Relaxed structures from a DFT study of CH2NCH adsorbed on Si-terminated tetragonal WSi2(112)

They can include metastable forms and reference structures, such as a clean host or a free molecule. Learned potentials proposed many of the starting structures, and made any amorphous part.

A slab (C2H3NSi60W24), relaxed in rev-vdW-DF2 with the first 48 atoms held:
90
Lattice="12.8777 0 0 -3.2607 9.6582 0 0 0 25" pbc="T T F"
Si 3.079 3.092 6
Si 9.518 3.092 6
Si -0.154 6.311 6
Si 6.285 6.311 6
Si 3.051 9.531 6
Si 9.49 9.531 6
Si 5.51 2.3 6.67
Si 11.949 2.3 6.67
Si 2.276 5.519 6.67
Si 8.715 5.519 6.67
Si -0.957 8.739 6.67
Si 5.482 8.739 6.67
W 1.479 1.485 7.322
W 7.918 1.485 7.322
W 4.685 4.705 7.322
W 11.124 4.705 7.322
W 1.451 7.924 7.322
W 7.89 7.924 7.322
Si 3.887 0.671 7.973
Si 10.326 0.671 7.973
Si 0.654 3.89 7.973
Si 7.093 3.89 7.973
Si 3.86 7.109 7.973
Si 10.299 7.109 7.973
Si 3.085 3.098 8.643
Si 9.524 3.098 8.643
Si -0.148 6.317 8.643
Si 6.29 6.317 8.643
Si 3.057 9.537 8.643
Si 9.496 9.537 8.643
W 5.493 2.283 9.294
W 11.932 2.283 9.294
W 2.26 5.503 9.294
W 8.699 5.503 9.294
W -0.973 8.722 9.294
W 5.465 8.722 9.294
Si 1.462 1.468 9.946
Si 7.901 1.468 9.946
Si 4.668 4.688 9.946
Si 11.107 4.688 9.946
Si 1.435 7.907 9.946
Si 7.874 7.907 9.946
Si 3.893 0.676 10.616
Si 10.332 0.676 10.616
Si 0.66 3.896 10.616
Si 7.099 3.896 10.616
Si 3.866 7.115 10.616
Si 10.304 7.115 10.616
W 3.092 3.101 11.31
W 9.512 3.084 11.268
W -0.149 6.314 11.312
W 6.282 6.312 11.268
W 3.049 9.534 11.299
W 9.48 9.52 11.27
Si 5.492 2.305 11.893
Si 11.929 2.287 11.872
Si 2.285 5.503 11.894
Si 8.715 5.516 11.88
Si -0.967 8.721 11.877
Si 5.478 8.735 11.878
Si 4.699 4.72 12.633
Si 1.401 1.428 12.677
Si 7.909 1.466 12.734
Si 1.432 7.936 12.726
Si 11.09 4.679 12.771
Si 7.866 7.898 12.757
W 3.902 0.715 13.184
W 10.347 0.701 13.188
W 0.692 3.891 13.166
W 7.115 3.916 13.171
W 3.879 7.145 13.178
W 10.33 7.13 13.194
Si 9.478 3.091 13.883
Si -0.19 6.298 13.934
Si 6.232 6.276 13.884
Si 3.031 9.53 13.931
Si 9.451 9.53 13.903
Si 2.862 2.878 13.983
Si 11.913 2.447 14.373
Si 8.665 5.639 14.38
Si 2.151 5.703 14.424
Si 5.54 8.752 14.37
Si -1.02 8.911 14.366
Si 5.662 2.264 14.471
N 3.608 3.675 15.499
C 3.181 4.887 15.808
C 4.756 2.958 16.08
H 4.386 2.135 16.714
H 5.389 3.642 16.663
H 3.628 5.398 16.671

A slab (C2H3NSi60W24), relaxed in rev-vdW-DF2 with the first 48 atoms held:
90
Lattice="12.8777 0 0 -3.2607 9.6582 0 0 0 25" pbc="T T F"
Si 3.079 3.092 6
Si 9.518 3.092 6
Si -0.154 6.311 6
Si 6.285 6.311 6
Si 3.051 9.531 6
Si 9.49 9.531 6
Si 5.51 2.3 6.67
Si 11.949 2.3 6.67
Si 2.276 5.519 6.67
Si 8.715 5.519 6.67
Si -0.957 8.739 6.67
Si 5.482 8.739 6.67
W 1.479 1.485 7.322
W 7.918 1.485 7.322
W 4.685 4.705 7.322
W 11.124 4.705 7.322
W 1.451 7.924 7.322
W 7.89 7.924 7.322
Si 3.887 0.671 7.973
Si 10.326 0.671 7.973
Si 0.654 3.89 7.973
Si 7.093 3.89 7.973
Si 3.86 7.109 7.973
Si 10.299 7.109 7.973
Si 3.085 3.098 8.643
Si 9.524 3.098 8.643
Si -0.148 6.317 8.643
Si 6.29 6.317 8.643
Si 3.057 9.537 8.643
Si 9.496 9.537 8.643
W 5.493 2.283 9.294
W 11.932 2.283 9.294
W 2.26 5.503 9.294
W 8.699 5.503 9.294
W -0.973 8.722 9.294
W 5.465 8.722 9.294
Si 1.462 1.468 9.946
Si 7.901 1.468 9.946
Si 4.668 4.688 9.946
Si 11.107 4.688 9.946
Si 1.435 7.907 9.946
Si 7.874 7.907 9.946
Si 3.893 0.676 10.616
Si 10.332 0.676 10.616
Si 0.66 3.896 10.616
Si 7.099 3.896 10.616
Si 3.866 7.115 10.616
Si 10.304 7.115 10.616
W 3.079 3.085 11.272
W 9.521 3.081 11.264
W -0.158 6.306 11.273
W 6.283 6.323 11.285
W 3.051 9.527 11.284
W 9.487 9.532 11.274
Si 5.515 2.292 11.881
Si 11.934 2.292 11.904
Si 2.263 5.509 11.877
Si 8.709 5.524 11.884
Si -0.962 8.729 11.88
Si 5.473 8.755 11.869
Si 1.497 1.479 12.694
Si 11.123 4.675 12.739
Si 7.898 1.446 12.829
Si 4.654 4.663 12.756
Si 1.431 7.884 12.756
Si 7.873 7.911 12.791
W 3.915 0.7 13.183
W 10.349 0.711 13.243
W 0.685 3.907 13.202
W 7.118 3.93 13.181
W 3.863 7.123 13.179
W 10.329 7.136 13.184
Si 9.544 3.081 13.833
Si 9.54 9.502 13.841
Si 3.079 3.05 13.895
Si -0.159 6.245 13.893
Si 6.272 6.243 13.883
Si 3.055 9.494 13.9
Si 5.617 2.298 14.392
Si 8.949 5.409 14.398
Si 2.428 5.452 14.366
Si 5.614 8.515 14.415
Si -0.713 8.614 14.388
Si -0.633 2.143 14.524
N 10.34 0.581 15.425
C 6.33 9.32 15.97
C 11.251 1.525 16.114
H 10.66 2.338 16.569
H 11.835 1.015 16.898
H 6.295 9.165 17.059

A slab (C2H3NSi60W24), relaxed in rev-vdW-DF2 with the first 48 atoms held:
90
Lattice="12.8777 0 0 -3.2607 9.6582 0 0 0 25" pbc="T T F"
Si 3.079 3.092 6
Si 9.518 3.092 6
Si -0.154 6.311 6
Si 6.285 6.311 6
Si 3.051 9.531 6
Si 9.49 9.531 6
Si 5.51 2.3 6.67
Si 11.949 2.3 6.67
Si 2.276 5.519 6.67
Si 8.715 5.519 6.67
Si -0.957 8.739 6.67
Si 5.482 8.739 6.67
W 1.479 1.485 7.322
W 7.918 1.485 7.322
W 4.685 4.705 7.322
W 11.124 4.705 7.322
W 1.451 7.924 7.322
W 7.89 7.924 7.322
Si 3.887 0.671 7.973
Si 10.326 0.671 7.973
Si 0.654 3.89 7.973
Si 7.093 3.89 7.973
Si 3.86 7.109 7.973
Si 10.299 7.109 7.973
Si 3.085 3.098 8.643
Si 9.524 3.098 8.643
Si -0.148 6.317 8.643
Si 6.29 6.317 8.643
Si 3.057 9.537 8.643
Si 9.496 9.537 8.643
W 5.493 2.283 9.294
W 11.932 2.283 9.294
W 2.26 5.503 9.294
W 8.699 5.503 9.294
W -0.973 8.722 9.294
W 5.465 8.722 9.294
Si 1.462 1.468 9.946
Si 7.901 1.468 9.946
Si 4.668 4.688 9.946
Si 11.107 4.688 9.946
Si 1.435 7.907 9.946
Si 7.874 7.907 9.946
Si 3.893 0.676 10.616
Si 10.332 0.676 10.616
Si 0.66 3.896 10.616
Si 7.099 3.896 10.616
Si 3.866 7.115 10.616
Si 10.304 7.115 10.616
W 3.084 3.095 11.328
W 9.518 3.083 11.277
W -0.154 6.303 11.28
W 6.286 6.314 11.262
W 3.049 9.54 11.259
W 9.476 9.522 11.262
Si 5.514 2.279 11.894
Si 11.948 2.297 11.881
Si 2.267 5.52 11.889
Si 8.713 5.485 11.875
Si -0.97 8.723 11.877
Si 5.449 8.766 11.86
Si 4.711 4.752 12.578
Si 7.902 7.947 12.624
Si 1.408 1.401 12.691
Si 7.895 1.453 12.829
Si 11.09 4.692 12.797
Si 1.433 7.881 12.778
W 3.883 7.166 13.142
W 3.911 0.659 13.156
W 10.36 0.691 13.186
W 0.734 3.924 13.228
W 7.097 3.921 13.183
W 10.297 7.131 13.184
Si 9.451 3.096 13.9
Si -0.172 6.263 13.912
Si 3.031 9.509 13.884
Si 9.483 9.519 13.899
Si 2.822 2.743 14.028
Si 8.397 5.869 14.283
Si 5.803 8.467 14.26
Si 5.397 2.518 14.409
Si 11.888 2.472 14.372
Si -0.809 8.663 14.37
Si 2.658 5.446 14.472
Si 5.906 5.981 14.463
C 3.933 3.284 15.472
N 3.765 4.707 15.679
C 4.949 5.453 16.101
H 3.765 2.644 16.363
H 4.658 6.374 16.629
H 5.568 4.83 16.764
